Relaxed surfaces of GeSi7C8 (F-43m)

Miller indices refer to the conventional cell with roughly a = 8.8 Å. A slab's termination, or an adsorbate's site, needn't be the most stable one. Unless it was free, the lattice is the bulk crystal's, which may come from another functional.

A (110) slab (48 C, 6 Ge and 42 Si atoms), relaxed in r2SCAN+rVV10 with the first 32 atoms held:
96
Lattice="6.1919 0 0 0 8.7567 0 0 0 30.9692" pbc="T T F"
C 0 7.633 13.142
Si 1.55 2.189 13.186
Si 4.642 2.189 13.186
C 0 3.283 13.183
C 3.096 3.254 13.225
Si 1.546 6.568 13.181
Si 4.646 6.568 13.181
C 3.096 7.662 13.184
Ge 0 0 14.731
Si 3.096 0.003 14.731
C 1.589 1.124 14.731
C 4.602 1.124 14.731
Si 0 4.378 14.731
Si 3.096 4.375 14.731
C 1.549 5.473 14.731
C 4.643 5.473 14.731
C 3.096 3.254 16.238
Si 1.55 2.189 16.277
Si 4.642 2.189 16.277
C 0 3.283 16.28
Si 1.546 6.568 16.282
Si 4.646 6.568 16.282
C 0 7.633 16.321
C 3.096 7.662 16.279
Si 3.096 0 17.827
C 1.547 1.095 17.827
C 4.645 1.095 17.827
Si 0 4.382 17.827
Ge 3.096 4.378 17.827
C 1.507 5.502 17.827
C 4.685 5.502 17.827
Si 0 8.753 17.827
C 0 7.531 6.909
C 0 3.258 7.032
C 3.096 3.296 6.991
C 3.096 7.599 7.033
Si 1.561 2.437 7.233
Si 4.631 2.437 7.233
Si 1.553 6.737 7.229
Si 4.639 6.737 7.229
Ge 0 8.752 8.442
C 1.594 1.1 8.501
C 4.598 1.1 8.501
Si 0 4.378 8.509
Si 3.096 4.382 8.492
Si 3.096 8.75 8.477
C 1.548 5.441 8.55
C 4.644 5.441 8.55
C 3.096 3.253 10.034
Si 1.548 2.188 10.093
Si 4.644 2.188 10.093
C 0 3.285 10.094
Si 1.546 6.582 10.106
Si 4.646 6.582 10.106
C 0 7.651 10.107
C 3.096 7.676 10.087
C 1.548 1.09 11.634
C 4.644 1.09 11.634
Si 0 4.377 11.634
Ge 3.096 4.373 11.628
C 1.506 5.5 11.636
C 4.686 5.5 11.636
Si 0 8.75 11.625
Si 3.096 8.753 11.633
C 0 7.628 19.337
Si 1.55 2.186 19.38
Si 4.642 2.186 19.38
C 0 3.28 19.374
C 3.096 3.251 19.422
Si 1.546 6.562 19.379
Si 4.646 6.562 19.379
C 3.096 7.658 19.374
Ge 0 0.003 20.919
Si 3.096 0.011 20.905
C 1.589 1.133 20.925
C 4.603 1.133 20.925
Si 0 4.388 20.908
Si 3.096 4.384 20.92
C 1.549 5.481 20.928
C 4.643 5.481 20.928
Si 1.551 2.189 22.517
Si 4.64 2.189 22.517
C 3.096 3.232 22.457
C 0 3.26 22.485
Si 1.552 6.558 22.536
Si 4.64 6.558 22.536
C 0 7.594 22.548
C 3.096 7.629 22.476
Si 0 0.202 23.78
Si 3.096 0.206 23.753
Si 0 4.598 23.77
Ge 3.096 4.559 23.852
C 1.549 1.051 23.974
C 4.643 1.051 23.974
C 1.507 5.487 24.041
C 4.685 5.487 24.041
